Relaxed point defects in Ca3Si2O7 (P21/c)

Each is one defect in a periodic cell, named by the atoms that it adds and removes. Nearby atoms may have rearranged, and its site needn't be the most stable one. Unless it was free, the lattice is the bulk crystal's, which may come from another functional.

B in place of one Si atom (BCa24O56Si15, charge -1), loosely relaxed in r2SCAN:
96
Lattice="5.2063 0 -9.1866 7.8582 -8.89 0.0058 -7.8582 -8.89 -0.0058" pbc="T T T"
Ca 7.432 -12.824 -9.12
Ca 7.463 -3.924 -9.082
O 5.349 -14.764 -8.553
O 5.37 -5.891 -8.502
Si 4.621 -11.415 -8.356
O 0.41 -7.988 -8.364
Si 4.608 -2.54 -8.369
O 4.494 -9.806 -8.275
O 8.332 -7.973 -8.33
O 4.475 -0.932 -8.293
O 3.241 -12.08 -7.858
O 1.135 -5.359 -7.877
O 9.016 -5.348 -7.868
O 3.234 -3.207 -7.869
Ca 2.149 -9.721 -7.707
Ca 10.009 -9.667 -7.687
O 8.273 -11.213 -7.566
Ca -1.961 -8.196 -7.615
Ca 6.026 -8.221 -7.616
O 0.401 -11.188 -7.534
O 5.805 -11.97 -7.322
Si 0.719 -6.812 -7.308
O 5.802 -3.075 -7.333
Si 8.686 -6.813 -7.248
Si 7.075 -11.26 -6.472
Si -0.816 -11.234 -6.462
O 1.988 -7.516 -6.446
O 9.933 -7.504 -6.403
O -0.491 -6.761 -6.236
O 7.437 -6.748 -6.202
Ca 5.51 -14.24 -6.055
Ca 1.84 -12.73 -6.12
Ca 5.68 -5.268 -6.062
Ca 1.829 -3.779 -6.142
O 4.468 -16.401 -5.962
O -1.253 -9.78 -5.913
O 6.673 -9.798 -5.924
O 4.571 -7.634 -5.919
B 3.217 -15.855 -5.451
O 3.227 -14.396 -5.486
O 3.322 -5.37 -5.5
O -0.491 -12.414 -5.411
O 7.405 -12.415 -5.404
Si 3.19 -6.978 -5.414
O 2.47 -10.339 -5.264
O 2.448 -1.487 -5.253
Ca 0.329 -8.392 -4.699
Ca 8.424 -8.285 -4.644
Ca 4.894 -9.398 -4.505
Ca -3.203 -9.219 -4.534
O 2.882 -16.378 -4.071
O 2.759 -7.439 -3.912
Si 2.018 -10.809 -3.772
O -2.168 -5.335 -3.764
O 5.675 -5.349 -3.78
Si 1.996 -1.94 -3.754
O 1.885 -12.418 -3.687
O 1.868 -3.546 -3.659
O 0.629 -10.154 -3.282
O 8.481 -10.145 -3.275
O -1.441 -7.967 -3.284
O 6.444 -7.973 -3.294
Ca 3.334 -14.12 -3.164
Ca -0.479 -12.484 -3.142
Ca -0.479 -3.634 -3.145
O -2.205 -10.982 -2.975
Ca 3.381 -5.122 -3.042
O 5.662 -11.013 -2.947
O -4.69 -10.272 -2.707
O 3.191 -10.266 -2.716
Si -1.852 -6.517 -2.716
Si 6.02 -6.523 -2.733
O -0.572 -14.692 -1.898
Si -3.394 -10.964 -1.886
Si 4.453 -10.983 -1.867
O -0.586 -5.82 -1.85
Ca 7.082 -9.563 -1.553
Ca -0.777 -9.546 -1.554
O -3.052 -6.59 -1.634
O 4.827 -6.585 -1.637
Ca -4.789 -8.077 -1.45
Ca 3.085 -8.071 -1.427
O 1.995 -14.625 -1.337
O -3.779 -12.429 -1.319
O 4.061 -12.445 -1.314
O 1.989 -5.705 -1.305
O 0.711 -16.863 -0.921
Si 0.6 -15.254 -0.85
O 0.738 -7.971 -0.892
O -3.083 -9.797 -0.814
O 4.771 -9.806 -0.808
Si 0.606 -6.361 -0.811
O -0.147 -11.877 -0.673
O -0.157 -3.006 -0.681
Ca -2.211 -13.879 -0.062
Ca -2.25 -4.968 -0.096

B in place of one Si atom (BCa24O56Si15, charge +1), loosely relaxed in r2SCAN:
96
Lattice="5.2063 0 -9.1866 7.8582 -8.89 0.0058 -7.8582 -8.89 -0.0058" pbc="T T T"
Ca 7.498 -3.926 -9.064
Ca 7.592 -12.818 -9.029
O 5.211 -14.921 -8.542
O 5.333 -5.892 -8.504
Si 4.575 -11.516 -8.389
O 0.459 -7.964 -8.36
O 8.294 -7.981 -8.363
Si 4.624 -2.507 -8.381
O 4.48 -0.903 -8.306
O 4.652 -9.929 -8.191
O 9.039 -5.362 -7.862
O 3.225 -3.169 -7.934
O 3.201 -12.092 -7.816
O 1.217 -5.339 -7.841
Ca 2.171 -9.731 -7.679
Ca 9.996 -9.68 -7.695
Ca -1.861 -8.238 -7.66
Ca 5.997 -8.174 -7.631
O 5.815 -12.352 -7.488
O 0.413 -11.199 -7.542
Si 0.77 -6.797 -7.296
Si 8.613 -6.811 -7.3
O 5.788 -3.045 -7.319
O 8.204 -11.238 -7.235
Si -0.795 -11.237 -6.466
B 7.202 -10.781 -6.467
O 2.007 -7.524 -6.426
O 9.856 -7.545 -6.424
O 6.073 -11.69 -6.198
O -0.456 -6.693 -6.244
O 7.413 -6.711 -6.22
Ca 1.994 -3.76 -6.172
Ca 5.521 -14.297 -6.106
Ca 1.8 -12.69 -6.11
Ca 5.688 -5.235 -6.041
O -1.184 -9.773 -5.913
O 7.002 -9.597 -5.887
O 4.565 -7.719 -5.886
O -3.287 -7.638 -5.893
O 3.376 -5.393 -5.519
Si 3.175 -15.904 -5.381
O 3.283 -14.293 -5.438
O -0.501 -12.412 -5.405
Si 3.213 -7.002 -5.392
O 2.418 -10.34 -5.279
O 2.612 -1.506 -5.253
Ca 0.397 -8.358 -4.666
Ca 4.953 -9.561 -4.612
Ca -3.011 -9.453 -4.518
Ca 8.281 -8.2 -4.542
O 2.733 -16.377 -3.887
O 2.719 -7.394 -3.891
Si 2.021 -10.804 -3.77
O 5.66 -5.365 -3.773
O -2.056 -5.292 -3.829
O 1.771 -3.546 -3.797
Si 2.02 -1.926 -3.792
O 1.873 -12.412 -3.679
O 8.49 -10.146 -3.331
O -1.433 -7.965 -3.292
O 6.35 -8.018 -3.279
O 0.667 -10.123 -3.231
Ca -0.471 -12.536 -3.118
Ca 3.359 -13.991 -3.016
O -2.19 -11.01 -2.956
Ca 3.361 -5.113 -3.048
O 5.735 -11.032 -2.925
Ca -0.409 -3.626 -2.934
O 3.263 -10.284 -2.783
Si -1.827 -6.493 -2.767
O -4.693 -10.338 -2.681
Si 5.981 -6.547 -2.727
O -0.552 -14.763 -1.941
Si -3.38 -10.995 -1.857
Si 4.495 -10.977 -1.88
O -0.588 -5.81 -1.847
O -3.059 -6.529 -1.713
Ca 7.093 -9.523 -1.553
O 4.802 -6.579 -1.621
Ca -0.757 -9.556 -1.548
Ca 3.075 -8.084 -1.482
Ca -4.75 -8.09 -1.449
O -3.774 -12.46 -1.312
O 4.104 -12.438 -1.315
O 1.969 -5.675 -1.305
O 1.976 -14.554 -1.228
O 0.791 -16.88 -0.962
O 0.724 -7.963 -0.882
Si 0.59 -15.277 -0.837
O -3.045 -9.823 -0.794
O 4.756 -9.817 -0.795
Si 0.603 -6.356 -0.809
O -0.265 -11.997 -0.697
O -0.111 -2.987 -0.682
Ca -2.212 -13.901 -0.09
Ca -2.169 -5.034 -0.066

B in place of one Si atom (BCa24O56Si15, atomic moments summing to 0.8 μB), loosely relaxed in r2SCAN:
96
Lattice="5.2063 0 -9.1866 7.8582 -8.89 0.0058 -7.8582 -8.89 -0.0058" pbc="T T T"
Ca 7.449 -3.931 -9.087
Ca 7.384 -12.822 -9.046
O 5.357 -14.767 -8.531
O 5.348 -5.883 -8.519
O 0.438 -7.959 -8.375
O 8.314 -8.018 -8.356
Si 4.604 -2.515 -8.365
Si 4.649 -11.41 -8.326
O 4.45 -9.802 -8.298
O 4.481 -0.906 -8.285
O 9.015 -5.372 -7.862
O 1.174 -5.333 -7.865
O 3.211 -3.153 -7.86
O 3.271 -12.098 -7.838
Ca 2.143 -9.707 -7.728
Ca 10.009 -9.72 -7.685
Ca 5.977 -8.272 -7.636
Ca -1.866 -8.217 -7.648
O 0.414 -11.21 -7.545
O 8.168 -11.249 -7.354
O 5.854 -11.903 -7.305
Si 0.756 -6.791 -7.313
Si 8.608 -6.83 -7.303
O 5.796 -3.061 -7.333
Si -0.799 -11.249 -6.47
B 6.977 -11.207 -6.502
O 2.008 -7.518 -6.454
O 9.857 -7.532 -6.416
O 7.383 -6.797 -6.244
O -0.455 -6.715 -6.239
Ca 5.634 -14.109 -6.112
Ca 1.834 -12.672 -6.138
Ca 5.675 -5.28 -6.064
Ca 1.88 -3.784 -6.124
O 6.63 -9.919 -6.001
O -1.197 -9.789 -5.912
O 4.573 -7.674 -5.888
O -3.277 -7.624 -5.946
O 7.381 -12.243 -5.559
O 3.317 -14.262 -5.479
O 3.352 -5.381 -5.505
Si 3.207 -15.873 -5.403
O -0.491 -12.431 -5.418
Si 3.2 -6.989 -5.408
O 2.483 -10.346 -5.26
O 2.466 -1.448 -5.256
Ca 8.15 -8.496 -4.762
Ca 0.376 -8.336 -4.671
Ca 4.838 -9.54 -4.598
Ca -3.029 -9.389 -4.505
O 2.836 -16.363 -3.897
O 2.705 -7.417 -3.914
Si 2.005 -10.802 -3.767
O 5.688 -5.368 -3.781
O -2.117 -5.307 -3.814
Si 2.009 -1.929 -3.767
O 1.871 -12.411 -3.688
O 1.868 -3.544 -3.713
O 8.473 -10.185 -3.268
O 0.622 -10.136 -3.292
O -1.451 -7.96 -3.294
O 6.406 -8.01 -3.297
Ca -0.465 -12.519 -3.132
Ca -0.453 -3.591 -3.147
Ca 3.378 -13.988 -3.038
O -2.195 -11.013 -2.955
Ca 3.385 -5.123 -3.041
O 5.646 -11.04 -2.939
O -4.676 -10.29 -2.721
O 3.187 -10.263 -2.718
Si -1.832 -6.49 -2.747
Si 6.012 -6.549 -2.733
O -0.58 -14.722 -1.886
Si -3.398 -10.974 -1.872
Si 4.442 -10.976 -1.855
O -0.561 -5.804 -1.886
O -3.042 -6.525 -1.67
O 4.817 -6.591 -1.639
Ca -0.771 -9.557 -1.542
Ca 7.074 -9.545 -1.543
Ca -4.773 -8.055 -1.478
Ca 3.073 -8.072 -1.467
O 1.988 -14.592 -1.311
O -3.788 -12.435 -1.307
O 4.025 -12.423 -1.279
O 1.997 -5.71 -1.297
O 0.733 -16.863 -0.903
O 0.729 -7.969 -0.901
Si 0.603 -15.255 -0.838
O -3.091 -9.789 -0.824
O 4.76 -9.814 -0.786
Si 0.603 -6.36 -0.822
O -0.133 -11.886 -0.652
O -0.185 -2.998 -0.677
Ca -2.204 -13.854 -0.084
Ca -2.218 -4.949 -0.094

Al in place of one Si atom (AlCa24O56Si15, charge -1), loosely relaxed in r2SCAN:
96
Lattice="5.2063 0 -9.1866 7.8582 -8.89 0.0058 -7.8582 -8.89 -0.0058" pbc="T T T"
Ca 7.456 -3.908 -9.112
Ca 7.536 -12.793 -9.04
O 5.269 -14.83 -8.559
O 5.31 -5.894 -8.551
Si 4.586 -11.441 -8.386
O 0.45 -8.012 -8.368
O 8.318 -7.962 -8.361
Si 4.632 -2.537 -8.379
O 4.5 -9.822 -8.312
O 4.501 -0.93 -8.306
O 1.188 -5.388 -7.88
O 9.03 -5.332 -7.872
O 3.276 -3.219 -7.867
O 3.19 -12.041 -7.838
Ca 2.168 -9.727 -7.725
Ca 10.005 -9.714 -7.73
Ca -1.897 -8.209 -7.669
O 8.387 -11.22 -7.601
Ca 5.988 -8.243 -7.63
O 5.801 -12.037 -7.46
O 0.414 -11.192 -7.547
Si 0.748 -6.831 -7.315
Si 8.606 -6.781 -7.305
O 5.824 -3.079 -7.341
Si -0.795 -11.246 -6.473
Al 7.068 -11.235 -6.47
O 1.978 -7.539 -6.412
O 9.824 -7.49 -6.384
O -0.484 -6.783 -6.269
O 7.37 -6.704 -6.264
Ca 1.793 -3.764 -6.151
Ca 5.699 -14.104 -6.055
Ca 1.826 -12.668 -6.128
Ca 5.621 -5.251 -6.072
O -3.304 -7.64 -5.968
O -1.216 -9.792 -5.917
O 6.632 -9.67 -5.884
O 4.556 -7.607 -5.939
O 3.327 -14.241 -5.488
O 3.289 -5.363 -5.481
Si 3.21 -15.848 -5.408
O 7.395 -12.566 -5.408
O -0.485 -12.418 -5.415
Si 3.183 -6.971 -5.403
O 2.445 -10.339 -5.245
O 2.526 -1.446 -5.237
Ca 0.335 -8.388 -4.689
Ca 8.144 -8.374 -4.719
Ca -3.08 -9.398 -4.537
Ca 4.836 -9.402 -4.536
O 2.853 -16.324 -3.89
O 2.782 -7.446 -3.896
O -2.212 -5.372 -3.769
O 5.661 -5.35 -3.785
Si 2.01 -1.904 -3.76
O 1.869 -12.42 -3.673
Si 1.998 -10.812 -3.75
O 1.893 -3.51 -3.662
O 0.61 -10.154 -3.273
O 8.471 -10.135 -3.316
O -1.469 -7.996 -3.292
O 6.371 -7.983 -3.278
Ca -0.47 -3.637 -3.196
Ca -0.492 -12.497 -3.132
Ca 3.378 -14.001 -3.027
O -2.248 -11.004 -3.011
O 5.658 -11.011 -2.982
Ca 3.373 -5.102 -3.041
O 3.178 -10.273 -2.702
O -4.703 -10.242 -2.681
Si -1.857 -6.538 -2.722
Si 6.001 -6.516 -2.725
O -0.551 -14.71 -1.939
Si -3.409 -10.963 -1.885
Si 4.473 -10.97 -1.881
O -0.559 -5.832 -1.915
Ca 7.104 -9.565 -1.567
O -3.023 -6.585 -1.6
O 4.824 -6.545 -1.614
Ca -0.785 -9.559 -1.548
Ca -4.778 -8.061 -1.465
Ca 3.091 -8.06 -1.454
O 1.992 -14.581 -1.274
O -3.796 -12.424 -1.322
O 4.103 -12.436 -1.321
O 1.997 -5.71 -1.297
O 0.743 -16.862 -0.944
Si 0.595 -15.253 -0.851
O 0.738 -7.979 -0.916
O -3.065 -9.797 -0.828
O 4.806 -9.785 -0.839
Si 0.603 -6.371 -0.843
O -0.354 -11.912 -0.744
O -0.116 -2.999 -0.687
Ca -2.189 -13.828 -0.083
Ca -2.185 -4.984 -0.076

Al in place of one Si atom (AlCa24O56Si15, charge +1), loosely relaxed in r2SCAN:
96
Lattice="5.2063 0 -9.1866 7.8582 -8.89 0.0058 -7.8582 -8.89 -0.0058" pbc="T T T"
Ca 7.485 -12.826 -9.06
Ca 7.425 -3.985 -9.102
O 8.097 -7.98 -8.574
O 5.356 -5.818 -8.612
O 5.334 -14.864 -8.461
Si 4.629 -2.498 -8.383
Si 4.621 -11.528 -8.275
O 0.416 -8.045 -8.253
O 4.462 -0.894 -8.305
O 4.498 -9.918 -8.203
Ca 9.948 -9.744 -7.957
O 1.186 -5.398 -7.915
O 9.029 -5.426 -7.948
O 3.257 -3.175 -7.871
Ca 5.916 -8.208 -7.726
O 3.331 -12.255 -7.63
O 0.498 -11.357 -7.557
Ca 2.162 -9.783 -7.606
Ca -1.88 -8.249 -7.615
O 8.34 -11.227 -7.463
Si 8.57 -6.903 -7.473
O 5.834 -3.025 -7.356
O 5.908 -12.049 -7.349
Si 0.801 -6.83 -7.273
O 9.771 -7.778 -6.759
Si -0.723 -11.283 -6.506
O 2.11 -7.524 -6.497
Si 7.091 -11.294 -6.43
O 7.383 -6.768 -6.367
Ca 1.832 -3.868 -6.203
Ca 1.724 -12.878 -6.107
O -0.334 -6.712 -6.131
Ca 5.687 -5.254 -6.072
Ca 5.679 -14.304 -6.049
O -1.008 -9.793 -5.976
O 6.618 -9.841 -5.923
O 4.653 -7.615 -5.898
O -3.133 -7.654 -5.803
Al 3.057 -16.576 -5.474
O 3.362 -5.366 -5.491
O 7.425 -12.468 -5.376
O -0.514 -12.444 -5.405
Si 3.26 -6.973 -5.429
O 2.388 -10.288 -5.257
O 2.668 -14.781 -5.043
O 2.775 -0.624 -4.98
Ca 7.975 -8.285 -4.758
Ca 4.773 -9.466 -4.563
Ca 0.515 -8.339 -4.618
Ca -2.643 -9.457 -4.491
O 2.205 -15.838 -4.037
O 2.768 -7.464 -3.958
O 2.231 -3.157 -4.02
Si 1.975 -10.828 -3.781
O -2.313 -5.364 -3.823
O 5.736 -5.338 -3.776
Si 2.161 -1.573 -3.761
O 1.877 -12.434 -3.73
O 8.52 -10.046 -3.367
O -1.381 -7.955 -3.269
O 6.305 -7.994 -3.255
O 0.602 -10.19 -3.233
Ca -0.472 -12.538 -3.097
Ca 3.429 -4.953 -3.099
Ca -0.365 -3.537 -3.143
O 5.678 -11.06 -3.024
Ca 3.338 -13.983 -2.942
O -2.227 -11.022 -2.88
O 3.195 -10.295 -2.78
Si -1.888 -6.507 -2.769
Si 5.966 -6.519 -2.699
O -4.683 -10.108 -2.505
Si 4.48 -10.972 -1.941
O -0.663 -5.713 -1.935
O -0.612 -14.763 -1.819
Si -3.407 -10.926 -1.77
O -3.08 -6.601 -1.67
O 4.731 -6.489 -1.661
Ca 7.114 -9.528 -1.58
Ca 3.024 -8.026 -1.61
Ca -0.76 -9.589 -1.479
O 1.89 -5.595 -1.507
O -3.833 -12.396 -1.271
O 4.075 -12.394 -1.292
Ca -4.749 -8.066 -1.253
O 1.966 -14.584 -1.231
O 4.808 -9.742 -0.956
O 0.643 -7.898 -1.014
O 0.768 -16.886 -0.889
Si 0.553 -6.291 -0.936
Si 0.588 -15.283 -0.781
O -3.004 -9.803 -0.692
O -0.141 -2.947 -0.705
O -0.277 -11.996 -0.62
Ca -2.216 -13.836 -0.095
Ca -2.19 -4.951 -0.116

Al in place of one Si atom (AlCa24O56Si15, charge +3), loosely relaxed in r2SCAN:
96
Lattice="5.2063 0 -9.1866 7.8582 -8.89 0.0058 -7.8582 -8.89 -0.0058" pbc="T T T"
Ca 7.502 -12.68 -9.103
Ca 7.391 -3.98 -9.083
O 5.232 -5.823 -8.701
O 8.19 -7.94 -8.483
O 5.286 -14.814 -8.416
Si 4.606 -2.479 -8.37
Si 4.66 -11.449 -8.297
O 0.442 -7.975 -8.34
O 4.456 -0.864 -8.262
O 4.499 -9.844 -8.231
Ca 9.945 -9.62 -7.917
O 1.112 -5.32 -7.864
O 3.241 -3.166 -7.88
O 9.051 -5.394 -7.828
O 3.375 -12.197 -7.676
Ca 2.16 -9.674 -7.659
Ca -1.8 -8.234 -7.684
Ca 5.902 -8.15 -7.718
O 0.469 -11.283 -7.573
O 8.376 -11.12 -7.427
O 5.948 -11.921 -7.349
Si 0.759 -6.79 -7.298
Si 8.546 -6.85 -7.345
O 5.81 -3.021 -7.35
Si -0.755 -11.246 -6.519
O 9.67 -7.689 -6.463
O 2.035 -7.479 -6.466
Si 7.121 -11.166 -6.41
O 7.285 -6.705 -6.337
Ca 5.914 -13.998 -6.16
Ca 1.745 -12.698 -6.199
O -0.437 -6.768 -6.197
Ca 1.844 -3.8 -6.189
O -1.079 -9.756 -5.999
Ca 5.623 -5.194 -6.029
O 6.627 -9.731 -5.891
O 4.593 -7.593 -5.916
O -3.276 -7.817 -5.823
O 4.094 -15.389 -5.691
O -0.525 -12.387 -5.405
O 7.418 -12.366 -5.36
Si 3.21 -6.953 -5.412
O 3.317 -5.345 -5.447
O 2.373 -10.303 -5.301
Al 2.875 -16.795 -5.132
O 2.806 -0.845 -5.004
Ca 4.743 -9.439 -4.559
Ca 0.486 -8.365 -4.635
Ca 7.896 -8.187 -4.625
Ca -2.653 -9.717 -4.433
O 1.939 -12.505 -3.858
O 2.744 -7.485 -3.942
O -2.437 -5.48 -3.948
O 2.091 -3.242 -3.916
Si 1.987 -10.879 -3.826
O 5.7 -5.344 -3.75
Si 2.126 -1.649 -3.708
O 2.34 -16.204 -3.627
O -1.507 -8.017 -3.359
O 0.595 -10.275 -3.279
O 8.514 -10.022 -3.333
O 6.214 -7.99 -3.18
Ca -0.438 -12.589 -3.099
Ca 3.396 -4.962 -3.06
Ca -0.268 -3.46 -3.1
O 5.695 -11.053 -3.015
Ca 3.24 -14.115 -2.945
O -2.218 -11.143 -2.823
O 3.186 -10.345 -2.807
Si -1.945 -6.559 -2.816
Si 5.907 -6.501 -2.648
O -4.669 -10.202 -2.498
O -0.675 -5.742 -2.094
Si 4.473 -11.01 -1.955
O -0.666 -14.733 -1.783
Si -3.404 -10.982 -1.716
O -3.083 -6.595 -1.671
Ca 7.075 -9.503 -1.556
Ca 3.018 -8.051 -1.572
O 4.68 -6.471 -1.602
Ca -0.743 -9.621 -1.494
O 1.852 -5.57 -1.494
Ca -4.834 -8.068 -1.402
O 4.075 -12.451 -1.35
O 1.894 -14.496 -1.185
O -3.838 -12.435 -1.188
O 0.65 -7.894 -1.06
Si 0.5 -6.287 -1.007
O 4.757 -9.794 -0.931
O 0.706 -16.831 -0.84
Si 0.537 -15.224 -0.742
O -2.976 -9.813 -0.711
O -0.137 -2.899 -0.692
O -0.164 -11.914 -0.625
Ca -2.247 -4.965 -0.113
Ca -2.235 -13.845 -0.04

Al in place of one Si atom (AlCa24O56Si15, atomic moments summing to 0.8 μB), loosely relaxed in r2SCAN:
96
Lattice="5.2063 0 -9.1866 7.8582 -8.89 0.0058 -7.8582 -8.89 -0.0058" pbc="T T T"
Ca 7.479 -12.864 -9.063
Ca 7.48 -3.913 -9.1
O 5.287 -5.895 -8.556
O 5.324 -14.822 -8.547
Si 4.573 -11.443 -8.396
O 0.471 -7.989 -8.375
O 8.305 -8.006 -8.351
Si 4.639 -2.542 -8.389
O 4.501 -9.826 -8.318
O 4.506 -0.935 -8.308
O 1.179 -5.359 -7.856
O 9.031 -5.36 -7.879
O 3.271 -3.215 -7.88
O 3.186 -12.051 -7.844
Ca 2.165 -9.722 -7.727
Ca 10.076 -9.686 -7.693
Ca -1.866 -8.236 -7.67
Ca 5.947 -8.208 -7.639
O 8.368 -11.259 -7.487
O 0.419 -11.197 -7.543
O 5.784 -12.036 -7.449
O 5.827 -3.084 -7.353
Si 0.753 -6.817 -7.308
Si 8.602 -6.807 -7.313
Si -0.794 -11.252 -6.475
Al 6.968 -11.195 -6.443
O 1.983 -7.518 -6.403
O 9.823 -7.522 -6.397
O -0.485 -6.777 -6.267
O 7.372 -6.72 -6.266
Ca 5.624 -14.185 -6.128
Ca 1.821 -12.674 -6.13
Ca 5.646 -5.253 -6.053
Ca 1.933 -3.786 -6.124
O -3.306 -7.644 -5.976
O -1.211 -9.796 -5.922
O 6.6 -9.643 -5.856
O 4.562 -7.612 -5.928
O 3.313 -14.262 -5.496
O 7.426 -12.562 -5.452
O 3.324 -5.368 -5.456
Si 3.197 -15.87 -5.414
O -0.492 -12.428 -5.418
Si 3.194 -6.975 -5.392
O 2.541 -1.47 -5.258
O 2.454 -10.331 -5.239
Ca 0.358 -8.396 -4.694
Ca 8.133 -8.332 -4.684
Ca -3.049 -9.4 -4.534
Ca 4.793 -9.379 -4.495
O 2.829 -16.345 -3.901
O 2.792 -7.457 -3.889
O 5.672 -5.357 -3.767
O -2.163 -5.328 -3.819
Si 2.021 -1.905 -3.773
O 1.871 -12.424 -3.681
Si 2.001 -10.815 -3.75
O 1.89 -3.516 -3.685
O 0.616 -10.155 -3.27
O 8.469 -10.15 -3.342
O -1.452 -7.972 -3.32
O 6.363 -7.993 -3.251
Ca -0.488 -12.503 -3.133
Ca -0.423 -3.615 -3.114
Ca 3.377 -14.003 -3.049
O -2.234 -11 -3.005
O 5.661 -11.029 -2.957
Ca 3.384 -5.107 -3.022
Si -1.836 -6.51 -2.765
O 3.184 -10.282 -2.697
O -4.698 -10.248 -2.695
Si 5.994 -6.524 -2.704
O -0.562 -14.722 -1.907
Si -3.402 -10.96 -1.887
Si 4.463 -10.991 -1.865
O -0.556 -5.811 -1.929
O -3.025 -6.554 -1.666
Ca -0.786 -9.551 -1.56
Ca 7.096 -9.564 -1.564
O 4.812 -6.555 -1.6
Ca -4.764 -8.062 -1.475
Ca 3.075 -8.064 -1.449
O 1.996 -14.604 -1.301
O 4.07 -12.451 -1.302
O -3.79 -12.421 -1.324
O 1.989 -5.698 -1.292
O 0.747 -16.88 -0.935
O 0.73 -7.968 -0.926
Si 0.604 -15.272 -0.85
O -3.069 -9.79 -0.832
O 4.781 -9.826 -0.795
Si 0.594 -6.361 -0.846
O -0.326 -11.924 -0.739
O -0.122 -2.998 -0.702
Ca -2.196 -13.83 -0.089
Ca -2.199 -5.002 -0.085

Al in place of one Si atom (AlCa24O56Si15, charge +2, atomic moments summing to 0.9 μB), loosely relaxed in r2SCAN:
96
Lattice="5.2063 0 -9.1866 7.8582 -8.89 0.0058 -7.8582 -8.89 -0.0058" pbc="T T T"
Ca 7.471 -12.819 -9.055
Ca 7.408 -3.991 -9.098
O 8.094 -7.987 -8.575
O 5.363 -5.809 -8.611
O 5.347 -14.865 -8.459
Si 4.616 -2.476 -8.375
Si 4.625 -11.538 -8.287
O 4.444 -0.869 -8.294
O 4.501 -9.93 -8.213
O 0.419 -8.051 -8.246
Ca 9.908 -9.746 -7.99
O 1.176 -5.401 -7.918
O 9.044 -5.438 -7.929
O 3.244 -3.15 -7.859
Ca 5.894 -8.206 -7.739
O 3.334 -12.266 -7.647
O 0.491 -11.346 -7.567
Ca 2.169 -9.772 -7.612
Ca -1.859 -8.241 -7.634
O 8.325 -11.229 -7.461
Si 8.546 -6.907 -7.473
O 5.822 -3.004 -7.355
O 5.898 -12.064 -7.344
Si 0.801 -6.832 -7.268
O 9.725 -7.797 -6.726
Si -0.73 -11.271 -6.513
O 2.108 -7.524 -6.493
Si 7.076 -11.301 -6.431
O 7.366 -6.762 -6.366
Ca 1.722 -12.83 -6.152
Ca 1.825 -3.875 -6.201
Ca 5.755 -14.234 -6.063
O -0.343 -6.726 -6.133
Ca 5.673 -5.246 -6.075
O -1.016 -9.777 -5.983
O 6.582 -9.855 -5.928
O 4.649 -7.615 -5.905
O -3.156 -7.644 -5.793
Al 3.034 -16.721 -5.5
O 3.351 -5.369 -5.486
O 7.414 -12.471 -5.374
O -0.515 -12.429 -5.412
Si 3.258 -6.976 -5.424
O 2.387 -10.326 -5.274
O 2.835 -14.839 -5.026
O 2.793 -0.652 -4.952
Ca 7.886 -8.326 -4.794
Ca 4.728 -9.469 -4.567
Ca 0.529 -8.347 -4.615
Ca -2.607 -9.501 -4.453
O 2.311 -15.79 -4.061
O 2.777 -7.488 -3.956
O 2.206 -3.172 -4.009
O 1.889 -12.48 -3.765
Si 1.973 -10.864 -3.799
O -2.302 -5.369 -3.836
O 5.733 -5.344 -3.783
Si 2.154 -1.596 -3.733
O 8.522 -10.021 -3.374
O 0.594 -10.234 -3.258
O -1.383 -7.961 -3.275
O 6.286 -8.001 -3.255
Ca -0.473 -12.562 -3.103
Ca 3.429 -4.96 -3.095
Ca -0.366 -3.545 -3.134
O 5.672 -11.064 -3.032
Ca 3.398 -13.916 -2.872
O -2.228 -11.048 -2.868
O 3.177 -10.33 -2.781
Si -1.885 -6.512 -2.773
Si 5.952 -6.523 -2.703
O -4.687 -10.122 -2.489
Si 4.482 -10.961 -1.944
O -0.672 -5.716 -1.929
O -0.613 -14.778 -1.829
Si -3.406 -10.934 -1.755
O -3.087 -6.596 -1.682
O 4.725 -6.488 -1.659
Ca 7.105 -9.517 -1.585
Ca 3.02 -8.021 -1.619
Ca -0.741 -9.611 -1.475
O 1.884 -5.595 -1.511
O -3.838 -12.399 -1.253
O 4.088 -12.372 -1.259
O 1.962 -14.583 -1.249
Ca -4.724 -8.082 -1.23
O 4.801 -9.717 -0.978
O 0.638 -7.898 -1.017
O 0.778 -16.882 -0.885
Si 0.55 -6.292 -0.936
Si 0.585 -15.279 -0.789
O -2.996 -9.8 -0.692
O -0.162 -2.924 -0.699
O -0.253 -12.011 -0.625
Ca -2.225 -13.842 -0.117
Ca -2.175 -4.948 -0.092
